Relaxed surfaces of MnCuP (P-62m)

Miller indices refer to the conventional cell with roughly a = 6.2 Å, c = 3.6 Å. A slab's termination, or an adsorbate's site, needn't be the most stable one. Unless it was free, the lattice is the bulk crystal's, which may come from another functional.

A (11-21) slab (30 Cu, 30 Mn and 30 P atoms), relaxed in r2SCAN with the first 30 atoms held:
90
Lattice="9.5665 0 0 0 10.7852 0 0 0 24.873" pbc="T T F"
Mn 6.153 2.114 10.501
Mn 1.37 3.278 10.501
Mn 1.37 7.507 10.501
Mn 6.153 8.671 10.501
P 8.691 1.796 10.677
P 3.908 3.596 10.677
P 3.908 7.189 10.677
P 8.691 8.989 10.677
P 2.487 0 11.844
P 7.27 5.393 11.844
Cu 4.892 0 11.86
Cu 0.109 5.393 11.86
Mn 7.652 0 12.303
Mn 2.869 5.393 12.303
Cu 0.584 1.387 12.431
Cu 5.367 4.005 12.431
Cu 5.367 6.78 12.431
Cu 0.584 9.398 12.431
Mn 3.327 2.114 12.853
Mn 8.11 3.278 12.853
Mn 8.11 7.507 12.853
Mn 3.327 8.671 12.853
P 5.865 1.796 13.029
P 1.082 3.596 13.029
P 1.082 7.189 13.029
P 5.865 8.989 13.029
Cu 2.067 0 14.212
P 9.227 0 14.196
P 4.444 5.393 14.196
Cu 6.85 5.393 14.212
P 8.206 0 7.095
P 3.423 5.393 7.095
Cu 0.884 0 7.331
Cu 5.667 5.393 7.331
Mn 3.588 0 7.777
Cu 6.379 1.304 7.796
Cu 1.596 4.089 7.796
Mn 8.371 5.393 7.777
Cu 1.596 6.697 7.796
Cu 6.379 9.481 7.796
P 1.991 1.861 8.111
P 6.774 3.532 8.111
P 6.774 7.253 8.111
P 1.991 8.925 8.111
Mn 9.03 2.108 8.201
Mn 4.247 3.285 8.201
Mn 4.247 7.5 8.201
Mn 9.03 8.677 8.201
P 5.298 0 9.429
P 0.515 5.393 9.429
Cu 7.784 0 9.512
Cu 3.001 5.393 9.512
Mn 0.923 0 9.969
Mn 5.706 5.393 9.969
Cu 3.329 1.413 10.074
Cu 8.112 3.979 10.074
Cu 8.112 6.806 10.074
Cu 3.329 9.372 10.074
Mn 4.862 0 14.647
Mn 0.078 5.393 14.647
Cu 7.309 1.336 14.809
Cu 2.526 4.057 14.809
Cu 2.526 6.728 14.809
Cu 7.309 9.45 14.809
Mn 0.483 2.074 15.232
Mn 5.266 3.318 15.232
Mn 5.266 7.467 15.232
Mn 0.483 8.711 15.232
P 3.074 1.782 15.347
P 7.858 3.61 15.347
P 7.858 7.175 15.347
P 3.074 9.003 15.347
P 6.507 0 16.722
P 1.723 5.393 16.722
Mn 1.801 0 16.964
Cu 4.666 1.348 16.973
Cu 9.449 4.044 16.973
Mn 6.584 5.393 16.964
Cu 9.449 6.741 16.973
Cu 4.666 9.437 16.973
Cu 8.73 0 17.36
Mn 7.315 2.313 17.419
Mn 2.532 3.08 17.419
Cu 3.946 5.393 17.36
Mn 2.532 7.705 17.419
Mn 7.315 8.472 17.419
P 0.335 1.931 17.792
P 5.118 3.461 17.792
P 5.118 7.324 17.792
P 0.335 8.854 17.792

A (30-32) slab (30 Cu, 30 Mn and 30 P atoms), relaxed in r2SCAN:
90
Lattice="6.1196 0 0 0 15.4263 0 0 0 26.4334" pbc="T T F"
P 3.062 2.459 7.346
Cu 2.252 4.564 7.446
P 0.01 4.971 7.385
Mn 1.195 7.086 7.39
P 0.03 15.191 7.437
Mn 0.568 2.454 7.558
Cu 1.49 10.246 7.778
Cu 2.195 0.355 7.884
Mn 1.232 13.137 7.954
P 3.119 11.579 8.43
P 6.034 8.849 8.451
Cu 4.583 1.126 8.586
Cu 5.332 11.079 8.569
Mn 4.494 13.752 8.574
P 3.063 6.385 8.651
Mn 4.438 3.893 8.796
Mn 3.585 8.893 8.753
Cu 5.293 6.544 8.989
Cu 2.32 2.192 9.689
Mn 1.214 4.787 9.778
P 6.101 2.355 10.049
Cu 1.475 7.629 9.997
P 3.086 15.216 9.987
Mn 0.578 15.271 10.011
P 0.015 12.616 10.117
Mn 1.249 10.347 10.377
Cu 2.358 12.867 10.356
Cu 5.336 8.545 10.904
Mn 3.593 6.247 11.178
Mn 4.351 11.118 11.153
P 3.055 3.702 11.259
P 6.063 6.29 11.269
P 3.052 8.847 11.275
Cu 4.616 13.928 11.335
Mn 4.371 1.279 11.5
Cu 5.325 3.97 11.547
Mn 1.316 2.145 12.306
Cu 2.298 14.892 12.281
Cu 1.52 4.952 12.525
P 6.092 10.02 12.613
P 3.046 12.601 12.615
P 0.023 15.177 12.606
Mn 0.58 12.621 12.669
Mn 1.28 7.74 12.793
Cu 2.256 10.318 12.945
Cu 5.316 5.906 13.49
Mn 4.339 8.483 13.642
P 3.082 1.047 13.828
Mn 3.64 3.602 13.766
P 6.105 3.622 13.82
P 3.032 6.203 13.823
Cu 4.58 11.272 13.91
Mn 4.376 14.079 14.128
Cu 5.358 1.331 14.153
Cu 2.265 12.254 14.888
Mn 1.311 14.944 14.934
Cu 1.555 2.295 15.1
P 6.112 7.376 15.16
P 3.003 9.933 15.166
P 6.114 12.521 15.176
Mn 1.291 5.105 15.282
Mn 0.533 9.976 15.256
Cu 2.275 7.678 15.532
Cu 5.418 3.356 16.078
Mn 4.308 5.877 16.059
P 3.074 3.608 16.318
P 0.025 1.007 16.448
Mn 3.637 0.953 16.424
Cu 4.535 8.594 16.438
P 3.04 13.869 16.386
Mn 4.274 11.436 16.657
Cu 5.379 14.031 16.745
Cu 2.232 9.679 17.446
Mn 1.377 12.33 17.639
Mn 0.526 7.33 17.682
P 0.002 9.838 17.784
Cu 1.523 15.097 17.848
Mn 1.433 2.472 17.861
Cu 2.272 5.144 17.866
P 0.059 4.645 18.004
P 2.975 7.375 17.985
Mn 4.291 3.087 18.481
Cu 5.254 0.442 18.551
Cu 4.55 5.978 18.658
Mn 3.627 13.769 18.877
P 3.089 1.032 18.997
Mn 4.254 9.138 19.045
P 3.069 11.252 19.05
Cu 5.311 11.66 18.989
P 0.001 13.764 19.089

A (10-11) slab (24 Cu, 24 Mn and 24 P atoms, net moment 0.1 μB), relaxed in r2SCAN with the first 26 atoms held:
72
Lattice="7.1391 0 0 1.8933 11.2362 0 0 0 26.38" pbc="T T F"
P 5.236 2.57 11.169
P 2.614 8.188 11.169
Mn 2.782 2.076 11.723
P 1.656 4.296 11.667
Mn 7.298 7.695 11.723
P 6.172 9.914 11.667
P 0.72 0.4 12.177
P 5.236 6.018 12.177
Cu 7.192 2.633 12.412
Cu 4.569 8.251 12.412
Mn 5.405 0.517 12.909
Mn 2.782 6.135 12.909
Cu 7.192 5.296 13.19
Cu 4.569 10.914 13.19
Mn 4.791 3.767 13.475
Mn 2.168 9.385 13.475
Cu 2.04 3.629 13.946
Cu 6.556 9.248 13.946
P 3.343 1.686 14.194
P 7.859 7.304 14.194
Mn 0.889 1.193 14.748
P 6.902 3.412 14.692
Mn 5.405 6.811 14.748
P 4.279 9.03 14.692
P 3.343 5.134 15.202
P 7.859 10.752 15.202
Cu 6.321 1.367 7.616
Mn 1.247 5.373 7.681
Mn 5.74 11.012 7.707
P 6.999 3.424 8.005
Cu 5.725 5.307 8.125
P 4.375 9.046 8.11
Cu 3.085 10.969 8.157
P 7.993 10.581 8.393
P 3.494 5.186 8.455
Mn 4.622 2.97 8.798
Mn 2.105 8.509 8.791
P 2.618 1.317 9.104
P 7.13 6.894 9.081
Cu 1.904 3.483 9.347
Cu 6.401 9.041 9.358
Mn 4.616 7.049 9.761
Mn 7.362 1.436 9.968
Cu 4.612 0.553 10.174
Cu 1.959 6.156 10.176
Mn 6.699 4.651 10.467
Mn 4.098 10.255 10.457
Cu 8.427 10.165 10.842
Cu 3.912 4.556 10.863
Cu 5.286 1.794 15.485
Cu 2.648 7.42 15.506
Mn 8.016 5.26 15.878
Mn 5.399 10.84 15.902
Cu 5.291 4.35 16.194
Cu 2.684 10.003 16.168
Mn 2.836 2.904 16.435
Mn 7.418 8.623 16.66
Cu 4.707 8.346 17.024
Cu 7.36 2.778 17.072
P 1.412 0.827 17.274
P 5.954 6.445 17.257
Mn 6.103 0.221 17.626
Mn 3.505 5.943 17.64
P 2.442 8.232 17.912
P 5.191 2.511 17.975
Cu 3.531 0.967 18.16
Cu 8.076 6.559 18.167
P 6.089 9.982 18.269
P 1.506 4.372 18.37
Mn 3.735 10.134 18.62
Mn 6.246 4.566 18.71
Cu 3.51 3.598 18.827

A (20-21) slab (30 Cu, 30 Mn and 30 P atoms, net moment 0.1 μB), relaxed in r2SCAN with the first 28 atoms held:
90
Lattice="9.5665 0 0 -3.9147 11.7663 0 0 0 25.0588" pbc="T T F"
P 6.734 2.36 10.727
P 4.776 8.243 10.727
Mn -1.046 4.296 10.779
Mn -3.003 10.18 10.779
Cu 1.453 5.517 11.452
Cu -0.505 11.4 11.452
Mn 6.153 0.131 12.129
Mn 4.196 6.014 12.129
P 6.734 5.653 12.163
P 4.776 11.536 12.163
Cu 8.193 2.033 12.498
P 0.53 3.54 12.514
Cu 2.935 3.533 12.53
Cu 6.236 7.917 12.498
P -1.428 9.423 12.514
Cu 0.978 9.416 12.53
Mn 1.37 1.198 12.595
Mn -0.588 7.081 12.595
P 3.908 1.419 12.883
Mn 5.695 3.356 12.935
P 1.95 7.303 12.883
Mn 3.738 9.239 12.935
Cu -1.373 4.577 13.607
Cu -3.331 10.46 13.607
P 3.908 4.712 14.319
Mn 1.37 5.074 14.285
P 1.95 10.596 14.319
Mn -0.588 10.957 14.285
Cu -0.474 1.476 7.57
P 4.668 1.705 7.834
P 2.707 7.593 7.807
P 4.286 11.27 8.024
Mn 2.325 2.13 8.081
P 6.232 5.423 8.086
Mn 0.372 8.103 8.131
P 0.164 3.453 8.279
Cu 4.43 3.943 8.308
Mn 5.137 8.926 8.347
Cu 2.491 9.82 8.26
Mn 6.985 3.055 8.352
Cu -1.084 5.344 8.353
P -1.889 9.228 8.395
Cu -2.986 11.263 8.359
Mn 1.729 5.463 8.669
Mn -0.255 11.296 8.68
Cu 6.296 0.556 9.118
Cu 4.336 6.461 9.105
Mn 6.989 7.03 9.826
P -0.065 6.612 10.035
P 1.899 0.746 10.07
Mn 8.928 1.039 10.07
Cu 1.333 3.037 10.347
P 3.345 4.521 10.298
P 1.395 10.388 10.281
Mn 4.258 2.146 10.415
Cu 5.819 4.548 10.359
Mn 2.314 8.02 10.412
Cu -0.603 8.913 10.393
Cu 3.838 10.4 10.359
Cu -1.816 8.549 14.65
Mn 8.051 0.212 14.746
Cu 5.311 1.113 14.685
P 7.262 2.624 14.74
Cu 0.142 2.674 14.695
Mn 6.091 6.097 14.726
Cu 3.317 7.011 14.684
P 5.313 8.511 14.735
P 1.11 0.519 14.977
Mn 2.925 2.395 15.008
P -0.844 6.398 15.018
Mn 0.877 8.38 15.287
Cu 5.326 3.547 15.913
Cu 3.378 9.452 15.92
Mn 8.001 4.379 16.384
Mn 6.123 10.232 16.355
Cu 2.625 0.16 16.688
Cu 0.735 6.048 16.658
P -0.958 9.636 16.676
Cu 6.774 1.528 16.776
P 0.876 3.771 16.766
Mn 3.341 5.179 16.77
Cu 4.78 7.432 16.759
Mn 1.366 11.012 16.791
Mn -0.051 1.427 17.016
P 4.459 1.557 17.029
Mn -2.107 7.411 16.96
P 2.471 7.473 16.963
P 5.923 5.499 17.241
P 3.996 11.357 17.244
Cu 2.547 2.561 17.515
